Relaxed surfaces of MnCs4Cl6 (R-3c)

Miller indices refer to the conventional cell with roughly a = 12.6 Å, c = 16.2 Å. A slab's termination, or an adsorbate's site, needn't be the most stable one. Unless it was free, the lattice is the bulk crystal's, which may come from another functional.

A (10-11) slab (24 Cl, 16 Cs and 4 Mn atoms), relaxed in r2SCAN+rVV10+U with the first 24 atoms held:
44
Lattice="9.1287 0 0 -0.3235 9.123 0 0 0 34.5537" pbc="T T F"
Cl 6.679 5.29 12.687
Cl 3.519 7.132 12.749
Mn 4.241 4.718 13.343
Cl 4.963 2.303 13.937
Cl 1.802 4.145 13.999
Cs 6.361 8.28 14.377
Cl 0.398 0.824 15.469
Cs 7.726 3.761 15.623
Cs 1.797 7.076 15.623
Cl 4.726 5.457 15.777
Cs 3.161 2.558 16.868
Cl 7.996 6.978 17.246
Cl 6.367 0.948 17.308
Mn 8.805 0.312 17.902
Cl 1.792 8.799 18.496
Cl 0.162 2.77 18.558
Cs 4.997 7.19 18.936
Cl 3.432 4.29 20.027
Cs 6.361 2.671 20.181
Cs 0.432 5.986 20.181
Cl 7.76 8.924 20.335
Cs 1.797 1.468 21.427
Cl 6.356 5.602 21.805
Cl 3.195 7.444 21.866
Cl 7.057 9.074 7.956
Mn 0.145 0.281 9.26
Cl 1.944 8.38 9.271
Cl 0.392 2.601 9.692
Cs 5.158 6.917 9.804
Cs 6.355 2.223 10.732
Cl 3.691 4.064 10.965
Cs 0.721 5.672 11.122
Cl 8.032 8.622 11.414
Cs 2.157 1.181 12.37
Mn 3.916 5.05 22.464
Cl 4.622 2.553 23.142
Cl 1.485 4.539 23.077
Cs 6.062 8.571 23.405
Cl 0.085 1.047 24.418
Cs 7.467 3.97 24.664
Cl 4.496 5.752 24.838
Cs 1.569 7.411 25.002
Cs 2.504 3.077 25.94
Cl 0.284 5.202 26.982

A (11-20) slab (24 Cl, 16 Cs and 4 Mn atoms), relaxed in r2SCAN+rVV10+U:
44
Lattice="9.1287 0 0 0.647 13.1207 0 0 0 27.3273" pbc="T T F"
Cs 1.175 0.959 8.335
Cs 3.713 5.601 8.336
Cl 1.009 7.78 8.357
Cl 4.526 11.901 8.357
Cs 7.332 9.84 8.817
Cl 4.085 2.272 9.29
Cl 0.803 4.288 9.291
Cl 7.135 0.006 9.604
Cl 6.881 6.554 9.604
Mn 4.624 0.008 10.415
Cs 7.008 3.28 10.449
Mn 9.392 6.552 10.415
Cs 2.767 9.841 10.359
Cl 2.754 6.611 11.362
Cl 2.781 13.071 11.362
Cl 8.966 8.79 11.68
Cl 5.697 10.891 11.68
Cs 2.444 3.28 12.283
Cl 5.319 1.297 12.554
Cl 8.698 5.264 12.554
Cs 5.954 7.475 12.828
Cs 8.71 12.206 12.828
Cs 1.39 7.475 14.5
Cs 4.145 12.206 14.499
Cl 0.754 1.297 14.773
Cl 4.134 5.264 14.773
Cs 7.008 3.28 15.044
Cl 4.402 8.79 15.648
Cl 1.133 10.891 15.647
Cl 7.318 6.611 15.965
Cl 7.345 13.07 15.965
Mn 0.06 0.008 16.912
Cs 2.444 3.28 16.879
Mn 4.828 6.552 16.912
Cs 7.332 9.84 16.969
Cl 2.571 0.007 17.723
Cl 2.317 6.554 17.723
Cl 8.649 2.272 18.037
Cl 5.367 4.288 18.037
Cs 2.768 9.841 18.51
Cs 5.739 0.959 18.992
Cs 8.277 5.601 18.992
Cl 5.573 7.78 18.97
Cl 9.09 11.901 18.97

A (10-11) slab (24 Cl, 16 Cs and 4 Mn atoms), relaxed in r2SCAN+rVV10+U with the first 22 atoms held:
44
Lattice="9.1287 0 0 -0.3235 9.123 0 0 0 33.5238" pbc="T T F"
Cs 2.12 1.155 12.749
Cl 6.679 5.29 13.127
Cl 3.519 7.132 13.189
Mn 4.241 4.718 13.783
Cl 4.963 2.303 14.377
Cl 1.802 4.145 14.439
Cs 6.361 8.28 14.817
Cl 0.398 0.824 15.908
Cs 7.726 3.761 16.062
Cs 1.797 7.076 16.062
Cl 4.726 5.457 16.216
Cs 3.161 2.558 17.308
Cl 6.367 0.948 17.747
Cl 7.996 6.978 17.686
Mn 8.805 0.312 18.342
Cl 1.792 8.799 18.936
Cl 0.162 2.77 18.998
Cs 4.997 7.19 19.376
Cl 3.432 4.29 20.467
Cs 6.361 2.671 20.621
Cs 0.432 5.986 20.621
Cl 7.76 8.924 20.775
Cs 3.608 2.089 8.357
Cl 8.257 6.808 8.608
Cl 6.69 0.683 8.74
Mn 8.673 9 9.496
Cl 2.058 8.446 9.719
Cl 0.556 2.278 9.76
Cs 5.27 6.946 10.259
Cl 3.82 3.934 11.314
Cs 0.792 5.612 11.349
Cs 6.843 2.414 11.565
Cl 8.083 8.566 11.871
Cs 1.776 1.502 21.931
Cl 6.395 5.577 22.193
Cl 3.169 7.442 22.324
Mn 3.933 5.005 22.957
Cl 4.665 2.589 23.533
Cl 1.499 4.59 23.638
Cs 6.009 8.586 23.718
Cl 9.089 0.858 24.877
Cs 7.505 3.839 24.94
Cl 4.663 5.823 25.265
Cs 1.77 7.496 25.358

A (01-12) slab (24 Cl, 16 Cs and 4 Mn atoms), relaxed in r2SCAN+rVV10+U with the first 20 atoms held:
44
Lattice="9.1287 0 0 0 12.6791 0 0 0 30.4003" pbc="T T F"
Cl 8.967 1.236 12.636
Cl 4.403 5.104 12.636
Cs 6.038 0 13.693
Cs 1.473 6.34 13.693
Cs 6.038 8.071 13.693
Cs 1.473 10.947 13.693
Cl 3.108 1.236 14.75
Cl 7.673 5.104 14.75
Cl 8.88 8.445 15.65
Cl 4.316 10.574 15.65
Cs 0.109 2.304 16.077
Cs 4.673 4.036 16.077
Cl 6.032 0.869 16.929
Cl 1.468 5.47 16.929
Mn 3.594 0 16.973
Mn 8.158 6.34 16.973
Cl 5.72 7.209 17.017
Cl 1.155 11.81 17.017
Cs 2.514 8.643 17.869
Cs 7.079 10.375 17.869
Cl 3.392 7.516 8.37
Cl 7.957 11.501 8.37
Cs 0.333 8.588 9.365
Cs 4.898 10.43 9.364
Cl 6.254 7.1 10.377
Cl 1.69 11.918 10.377
Cl 6.167 0.991 10.507
Cl 1.602 5.347 10.508
Mn 3.813 6.631 10.55
Mn 8.378 12.387 10.549
Cs 2.922 2.246 11.303
Cs 7.487 4.093 11.303
Cl 3.137 8.609 11.868
Cl 7.702 10.41 11.868
Cl 2.781 1.986 18.3
Cl 7.345 4.353 18.3
Cl 8.752 7.638 19.198
Cl 4.188 11.381 19.198
Cs 5.597 1.912 20.254
Cs 1.032 4.427 20.254
Cs 5.865 6.624 20.43
Cs 1.301 12.394 20.43
Cl 8.534 1.912 21.642
Cl 3.969 4.427 21.641

A (12-32) slab (36 Cl, 24 Cs and 6 Mn atoms), relaxed in r2SCAN+rVV10+U with the first 26 atoms held:
66
Lattice="13.1367 0 0 0.4496 15.617 0 0 0 27.4836" pbc="T T F"
Cl 1.807 3.997 11.802
Cs 3.846 6.654 11.891
Cs 4.071 14.462 11.891
Cl 5.661 1.502 11.98
Cs 7.966 4.056 12.225
Cl 7.303 13.667 12.274
Cl 9.214 0.833 12.538
Cl 0.839 13.847 12.524
Cs 10.639 13.056 12.902
Cl 8.6 10.077 13.045
Cs 1.623 10.459 13.236
Cl 5.047 9.335 13.503
Mn 7.018 0.176 13.742
Mn 7.243 7.985 13.742
Cl 9.439 6.634 13.981
Cs 12.863 5.51 14.247
Cl 5.886 5.893 14.438
Cs 3.846 2.913 14.581
Cl 5.271 15.137 14.946
Cl 0.51 2.123 14.96
Cl 7.182 2.303 15.21
Cs 6.519 11.913 15.258
Cl 8.825 14.467 15.503
Cs 10.415 1.507 15.592
Cs 10.639 9.315 15.592
Cl 12.679 11.972 15.681
Cs 10.278 4.074 7.945
Cl 12.169 6.755 8.34
Cl 0.309 3.274 8.579
Cs 1.329 9.128 8.56
Cl 7.216 3.104 8.857
Cl 2.626 6.046 8.86
Cs 3.672 2.794 9.122
Cl 2.023 15.01 9.262
Cs 8.409 15.613 9.621
Cl 11.616 14.381 9.699
Mn 0.446 5.341 9.946
Cl 2.925 11.668 10.222
Mn 0.643 13.233 10.178
Cl 12.531 11.112 10.505
Cs 6.233 10.663 10.71
Cs 10.513 8.081 10.963
Cl 11.344 4.672 11.181
Cs 12.647 1.442 11.341
Cl 7.117 7.379 11.268
Cl 0.632 7.476 11.566
Cl 0.716 8.493 15.918
Cs 1.839 14.528 16.143
Cl 7.369 8.59 16.215
Cl 3.142 11.297 16.302
Cs 3.973 7.888 16.521
Cs 8.252 5.306 16.773
Cl 1.954 4.857 16.979
Mn 0.705 2.737 17.306
Cl 11.561 4.301 17.262
Mn 0.903 10.628 17.537
Cl 2.869 1.589 17.785
Cs 6.077 0.357 17.863
Cl 12.462 0.959 18.222
Cs 10.813 13.175 18.362
Cl 11.859 9.923 18.624
Cl 7.27 12.865 18.627
Cs 13.156 6.841 18.924
Cl 1.04 12.695 18.905
Cl 2.317 9.215 19.144
Cs 4.207 11.895 19.539

A (01-11) slab (48 Cl, 32 Cs and 8 Mn atoms), relaxed in r2SCAN+rVV10+U with the first 41 atoms held:
88
Lattice="12.6791 0 0 -6.3395 19.705 0 0 0 29.8191" pbc="T T F"
Cl 5.104 4.586 12.479
Cs -1.732 7.701 12.501
Cs 6.34 7.701 12.501
Cl 5.104 10.815 12.523
Cl 5.47 17.391 12.511
Cl -0.869 17.715 12.491
Cl 10.574 1.121 12.749
Cs 4.036 14.085 12.775
Mn 0 15.401 13.261
Cs -4.036 16.717 13.747
Cl 8.445 9.976 13.773
Cl 1.236 0.282 13.999
Cs 0 3.397 14.021
Cs 8.071 3.397 14.021
Cl 1.236 6.511 14.043
Cl 0.869 13.087 14.031
Cl 7.209 13.411 14.011
Cs 2.304 9.781 14.295
Cl 2.105 16.522 14.268
Mn 6.34 11.097 14.781
Cl 10.574 5.672 15.293
Cs -2.304 12.413 15.266
Cl -0.869 9.107 15.53
Cl -1.236 15.683 15.519
Cs 0 18.798 15.54
Cs 4.608 18.798 15.54
Cl 5.104 2.207 15.562
Cl 5.47 8.783 15.551
Cs 4.036 5.477 15.815
Cl 4.234 12.218 15.788
Mn 0 6.793 16.3
Cl 8.445 1.368 16.812
Cs 8.643 8.109 16.786
Cl 7.209 4.803 17.05
Cl 7.575 11.379 17.038
Cl 0.869 4.479 17.07
Cs 1.732 14.494 17.06
Cs 6.34 14.494 17.06
Cl -5.104 17.608 17.082
Cs 2.304 1.173 17.334
Cl 2.105 7.914 17.308
Cl -3.807 14.344 8.393
Cs 6.265 16.179 9.107
Cl 5.368 6.16 9.267
Cs 4.351 10.09 9.309
Cs -1.69 16.394 9.524
Cl 5.069 19.384 9.52
Cl 4.779 13.264 9.577
Cs 10.389 2.759 9.697
Cl 6.909 2.204 10.231
Cl -2.656 9.747 10.151
Mn 6.495 4.512 10.499
Cs -0.156 11.887 10.748
Cl -4.273 18.513 10.727
Cs 2.262 5.694 10.808
Cl 1.681 8.934 10.944
Cs 7.99 12.257 10.868
Cl 0.897 2.384 10.952
Cl 1.167 15.155 11.015
Cl 8.629 5.346 11.207
Cs 2.367 18.292 11.31
Mn -6.302 19.627 11.648
Cs 3.999 1.192 12.153
Cl -2.085 14.313 12.282
Mn 6.287 2.54 17.914
Cs 10.311 3.776 18.267
Cl 4.059 16.784 18.279
Cl -1.204 6.907 18.548
Cl -1.293 13.233 18.522
Cl 5.361 0.122 18.557
Cs 4.699 9.993 18.676
Cl 4.241 3.656 18.804
Cs -2.256 16.589 18.829
Cs -0.009 9.921 19.116
Mn 6.153 17.658 19.053
Cl 12.03 0.251 19.274
Cl 2.254 12.427 19.704
Cl 7.847 8.94 19.95
Cs 2.094 19.182 19.922
Cl 7.586 2.725 20.033
Cs 1.709 5.691 20.046
Cl 0.664 15.855 20.335
Cl 7.274 15.983 20.256
Cs 6.4 5.973 20.429
Cs 8.666 12.036 20.417
Mn 0.267 13.516 20.419
Cl 3.762 7.88 21.033
Cl -0.93 12.229 21.938

A (10-10) slab (36 Cl, 24 Cs and 6 Mn atoms), relaxed in r2SCAN+rVV10+U:
66
Lattice="12.6791 0 0 0 16.3621 0 0 0 27.1626" pbc="T T F"
Cl 1.154 3.827 8.227
Cl 11.525 12.009 8.227
Cl 5.607 1.362 8.694
Cl 7.072 9.543 8.691
Cs 0.147 6.762 9.417
Cs 12.533 14.943 9.418
Cs 8.597 1.517 9.652
Cs 4.083 9.698 9.652
Cl 10.676 4.187 9.792
Cl 2.003 12.368 9.792
Cs 8.252 6.806 9.967
Cs 4.427 14.986 9.966
Cl 1.935 1.084 10.244
Mn 0.134 2.861 10.17
Cs 4.055 3.84 10.156
Cl 10.745 9.265 10.243
Mn 12.545 11.042 10.17
Cs 8.624 12.02 10.156
Cl 11.428 1.17 11.502
Cl 1.251 9.351 11.501
Cl 7.259 3.98 11.714
Cl 5.115 6.907 11.743
Cl 5.42 12.16 11.715
Cl 7.565 15.087 11.742
Cl 0.913 4.379 11.929
Cl 11.766 12.56 11.93
Cs 10.356 4.061 13.3
Cs 2.323 12.242 13.3
Cl 8.431 6.957 13.408
Cl 4.248 15.138 13.408
Cs 1.716 1.364 13.582
Cs 6.357 1.363 13.58
Mn 6.34 5.454 13.581
Cs 6.323 9.545 13.583
Cs 10.963 9.544 13.581
Mn 6.34 13.635 13.581
Cl 4.248 3.951 13.754
Cl 8.431 12.132 13.755
Cs 2.323 6.847 13.863
Cs 10.356 15.028 13.862
Cl 11.766 6.529 15.233
Cl 0.913 14.71 15.233
Cl 7.564 4.001 15.419
Cl 5.42 6.928 15.448
Cl 5.114 12.183 15.42
Cl 7.259 15.11 15.448
Cl 11.428 1.557 15.661
Cl 1.251 9.738 15.661
Cl 1.934 1.643 16.919
Cl 10.744 9.824 16.918
Cs 8.624 7.068 17.006
Mn 12.545 8.047 16.992
Cs 4.055 15.25 17.006
Mn 0.134 16.228 16.993
Cs 4.427 4.102 17.196
Cs 8.252 12.284 17.196
Cl 2.003 6.721 17.371
Cl 10.676 14.902 17.371
Cs 8.597 1.21 17.51
Cs 4.082 9.391 17.511
Cs 12.532 4.146 17.746
Cs 0.147 12.327 17.745
Cl 5.607 1.366 18.471
Cl 7.072 9.546 18.469
Cl 11.525 7.081 18.936
Cl 1.154 15.262 18.936

A (11-23) slab (36 Cl, 24 Cs and 6 Mn atoms), relaxed in r2SCAN+rVV10+U with the first 26 atoms held:
66
Lattice="9.1287 0 0 -0.3235 20.1183 0 0 0 29.2387" pbc="T T F"
Cl 8.407 10.427 12.325
Mn 4.564 5.993 12.454
Cl 0.722 1.559 12.584
Cl 2.126 5.186 12.78
Cl 8.32 18.225 12.823
Cl 3.842 8.415 13.019
Cs 6.685 13.056 13.488
Cs 8.049 4.107 14.053
Cs 2.12 11.419 14.053
Cl 3.755 14.569 14.085
Cl 6.69 0.836 14.28
Cs 5.32 17.648 14.426
Mn 0 0 14.522
Cs 3.485 2.47 14.617
Cl 2.115 19.282 14.763
Cl 5.05 5.55 14.959
Cs 6.685 8.7 14.991
Cs 0.756 16.011 14.991
Cs 2.12 7.063 15.555
Cl 4.963 11.704 16.024
Cl 0.485 1.893 16.22
Cl 6.679 14.933 16.264
Cl 8.083 18.56 16.459
Mn 4.241 14.125 16.589
Cl 0.398 9.691 16.719
Cl 1.802 13.318 16.914
Cl 8.654 1.979 8.639
Cs 6.026 3.894 8.6
Cl 8.62 10.278 8.683
Cl 4.2 1.079 8.974
Cl 4.019 6.42 9.944
Cs 2.119 3.409 9.968
Cl 6.766 12.987 10.073
Cs 7.794 16.249 10.088
Cs 5.597 9.474 10.202
Mn -0.077 11.822 10.442
Cl 2.373 11.231 10.536
Cs 3.628 14.304 10.602
Cs 1.057 7.912 10.79
Cs 6.833 0.512 10.941
Cl 4.872 17.334 11.019
Cs 2.156 19.323 11.103
Cl 0.491 13.948 11.799
Cl 5.263 3.612 11.899
Cl 6.987 6.814 12.064
Cl 8.267 6.241 17.242
Cl 3.444 16.479 17.204
Cs 6.742 1.006 17.624
Cl 3.786 2.616 18.094
Cs 7.699 12.151 18.205
Cs 1.796 19.492 18.175
Cl 6.407 8.907 18.53
Mn 8.865 8.308 18.615
Cs 5.164 5.766 18.831
Cs 3.253 10.505 18.831
Cl 2.013 7.222 18.961
Cl 4.813 13.681 19.059
Cs 6.245 16.98 19.105
Cs 0.833 3.998 19.288
Cs 1.892 14.945 19.966
Cl 6.832 3.126 20.249
Cl 0.094 17.538 20.206
Cl 0.189 9.983 20.297
Cl 4.533 19.939 20.278
Mn 4.641 2.176 20.384
Cl 3.279 3.585 21.589
